Relaxed structures: Mo(110) on Ti-ended Ti3SiC2(0001) (312 MAX structure)

The metal film is strained to fit the substrate, and the learned potential PET-MAD placed it. DFT then relaxed the substrate's upper half and the film's two nearest planes, with the rest of the film rigid.

The substrate's slab alone (20 C, 10 Si and 30 Ti atoms), relaxed in r2SCAN+rVV10:
60
Lattice="4.5923 -2.6514 0 6.1231 5.3027 0 0 0 36.0332" pbc="T T F"
Si 3.06 -0.002 5.5
Si 6.122 -0.002 5.5
Si 4.591 2.65 5.5
Si 7.652 2.65 5.5
Si 6.121 5.301 5.5
Ti 3.061 -1.768 7.644
Ti 1.53 0.884 7.644
Ti 4.592 0.884 7.644
Ti 7.654 0.884 7.644
Ti 6.123 3.535 7.644
C 1.531 -0.884 8.748
C 4.592 -0.884 8.748
C 3.062 1.767 8.748
C 6.123 1.767 8.748
C 9.185 1.767 8.748
Ti 0 0 10.032
Ti 3.062 0 10.032
Ti 6.123 0 10.032
Ti 4.592 2.651 10.032
Ti 7.654 2.651 10.032
C 3.061 -1.768 11.312
C 1.531 0.884 11.312
C 4.592 0.884 11.312
C 7.654 0.884 11.312
C 6.123 3.535 11.312
Ti 1.531 -0.884 12.421
Ti 4.592 -0.884 12.421
Ti 3.062 1.768 12.421
Ti 6.123 1.768 12.421
Ti 9.185 1.768 12.421
Si 0 0 14.446
Si 3.062 0 14.446
Si 6.123 0 14.446
Si 4.592 2.651 14.446
Si 7.654 2.651 14.446
Ti 1.531 -0.884 16.487
Ti 4.593 -0.884 16.487
Ti 3.062 1.767 16.487
Ti 6.123 1.767 16.487
Ti 9.185 1.767 16.487
C 3.062 -1.768 17.59
C 1.531 0.883 17.59
C 4.593 0.883 17.59
C 7.654 0.883 17.59
C 6.123 3.534 17.59
Ti 0.001 -0.001 18.853
Ti 3.062 -0.001 18.853
Ti 6.124 -0.001 18.853
Ti 4.593 2.651 18.853
Ti 7.655 2.651 18.853
C 1.532 -0.885 20.187
C 4.593 -0.885 20.187
C 3.063 1.767 20.187
C 6.124 1.767 20.187
C 9.185 1.767 20.187
Ti 3.063 -1.769 21.218
Ti 1.532 0.883 21.218
Ti 4.593 0.883 21.218
Ti 7.655 0.883 21.218
Ti 6.124 3.534 21.218

The strained film alone (24 Mo atoms), relaxed in r2SCAN+rVV10:
24
Lattice="4.5923 -2.6514 0 6.1231 5.3027 0 0 0 36.0332" pbc="T T F"
Mo 5.134 -1.658 23.533
Mo 2.838 -0.332 23.533
Mo 5.644 0.993 23.533
Mo 3.348 2.319 23.533
Mo 8.451 2.319 23.533
Mo 6.155 3.645 23.533
Mo 4.235 0.327 25.708
Mo 1.938 1.653 25.708
Mo 7.041 1.653 25.708
Mo 4.745 2.978 25.708
Mo 9.847 2.978 25.708
Mo 7.551 4.304 25.708
Mo 5.129 -1.66 27.961
Mo 2.833 -0.335 27.961
Mo 5.639 0.991 27.961
Mo 3.343 2.317 27.961
Mo 8.446 2.317 27.961
Mo 6.15 3.642 27.961
Mo 4.236 0.328 30.184
Mo 1.94 1.654 30.184
Mo 7.043 1.654 30.184
Mo 4.746 2.979 30.184
Mo 9.849 2.979 30.184
Mo 7.553 4.305 30.184
